Relaxed crystal structures

Sr2Ca2Ni3C5 (C2/m), relaxed in r2SCAN:
{"group": "C2/m", "cell": {"a": 11.262, "b": 3.815, "c": 10.063, "beta": 112.27}, "sites": [["Sr", "4i", 0.0934, 0, 0.3921], ["Ca", "4i", 0.2587, 0, 0.845], ["Ni", "2a", 0, 0, 0], ["Ni", "4i", 0.4502, 0, 0.151], ["C", "2b", 0, 0.5, 0], ["C", "4i", 0.3307, 0, 0.3802], ["C", "4i", 0.3907, 0, 0.2935]]}

Nb2NiC (P63/mmc), relaxed in r2SCAN:
{"group": "P6_3/mmc", "cell": {"a": 3.11, "c": 12.804}, "sites": [["Nb", "4f", "1/3", "2/3", 0.0975], ["Ni", "2d", "1/3", "2/3", 0.75], ["C", "2a", 0, 0, 0]]}

ScHfNiC3 (P4/nmm), relaxed in r2SCAN:
{"group": "P4/nmm", "origin": 2, "cell": {"a": 3.317, "c": 11.946}, "sites": [["Sc", "2c", 0.25, 0.25, 0.7877], ["Hf", "2c", 0.25, 0.25, 0.4044], ["Ni", "2a", 0.75, 0.25, 0], ["C", "2c", 0.25, 0.25, 0.1002], ["C", "2c", 0.25, 0.25, 0.215], ["C", "2c", 0.25, 0.25, 0.5981]]}

ScZrNiC3 (P4/nmm), relaxed in r2SCAN:
{"group": "P4/nmm", "origin": 2, "cell": {"a": 3.339, "c": 12.026}, "sites": [["Sc", "2c", 0.25, 0.25, 0.7885], ["Zr", "2c", 0.25, 0.25, 0.4036], ["Ni", "2a", 0.75, 0.25, 0], ["C", "2c", 0.25, 0.25, 0.0986], ["C", "2c", 0.25, 0.25, 0.2124], ["C", "2c", 0.25, 0.25, 0.5995]]}

Y2NiOsC4 (Pmm2), relaxed in r2SCAN:
{"group": "Pmm2", "cell": {"a": 3.554, "b": 4.592, "c": 6.249}, "sites": [["Y", "1a", 0, 0, 0], ["Y", "1b", 0, 0.5, 0.5037], ["Ni", "1c", 0.5, 0, 0.6168], ["Os", "1d", 0.5, 0.5, 0.1167], ["C", "2h", 0.5, 0.1474, 0.3162], ["C", "2h", 0.5, 0.3476, 0.7968]]}

Sc2NbNi2C5 (I4/mmm), relaxed in r2SCAN:
{"group": "I4/mmm", "cell": {"a": 3.297, "c": 18.957}, "sites": [["Sc", "4e", 0, 0, 0.3821], ["Nb", "2a", 0, 0, 0], ["Ni", "4d", 0, 0.5, 0.25], ["C", "2b", 0, 0, 0.5], ["C", "4e", 0, 0, 0.114], ["C", "4e", 0, 0, 0.1868]]}

ScNbNiC3 (P4/nmm), relaxed in r2SCAN:
{"group": "P4/nmm", "origin": 2, "cell": {"a": 3.266, "c": 11.723}, "sites": [["Sc", "2c", 0.25, 0.25, 0.787], ["Nb", "2c", 0.25, 0.25, 0.4053], ["Ni", "2a", 0.75, 0.25, 0], ["C", "2c", 0.25, 0.25, 0.1034], ["C", "2c", 0.25, 0.25, 0.2215], ["C", "2c", 0.25, 0.25, 0.5943]]}

Sc2Zr2NiC5 (Cm), relaxed in r2SCAN:
{"group": "Cm", "cell": {"a": 21.528, "b": 3.338, "c": 3.398, "beta": 93.89}, "sites": [["Sc", "2a", 0, 0, 0], ["Sc", "2a", 0.1779, 0, 0.3642], ["Zr", "2a", 0.7849, 0, 0.9085], ["Zr", "2a", 0.3924, 0, 0.4547], ["Ni", "2a", 0.597, 0, 0.8333], ["C", "2a", 0.5118, 0, 0.5071], ["C", "2a", 0.5662, 0, 0.318], ["C", "2a", 0.6823, 0, 0.8612], ["C", "2a", 0.2883, 0, 0.4095], ["C", "2a", 0.8976, 0, 0.9561]]}

Sc2WNi2C5 (I4/mmm), relaxed in r2SCAN:
{"group": "I4/mmm", "cell": {"a": 3.268, "c": 18.714}, "sites": [["Sc", "4e", 0, 0, 0.382], ["W", "2a", 0, 0, 0], ["Ni", "4d", 0, 0.5, 0.25], ["C", "2b", 0, 0, 0.5], ["C", "4e", 0, 0, 0.1113], ["C", "4e", 0, 0, 0.1851]]}
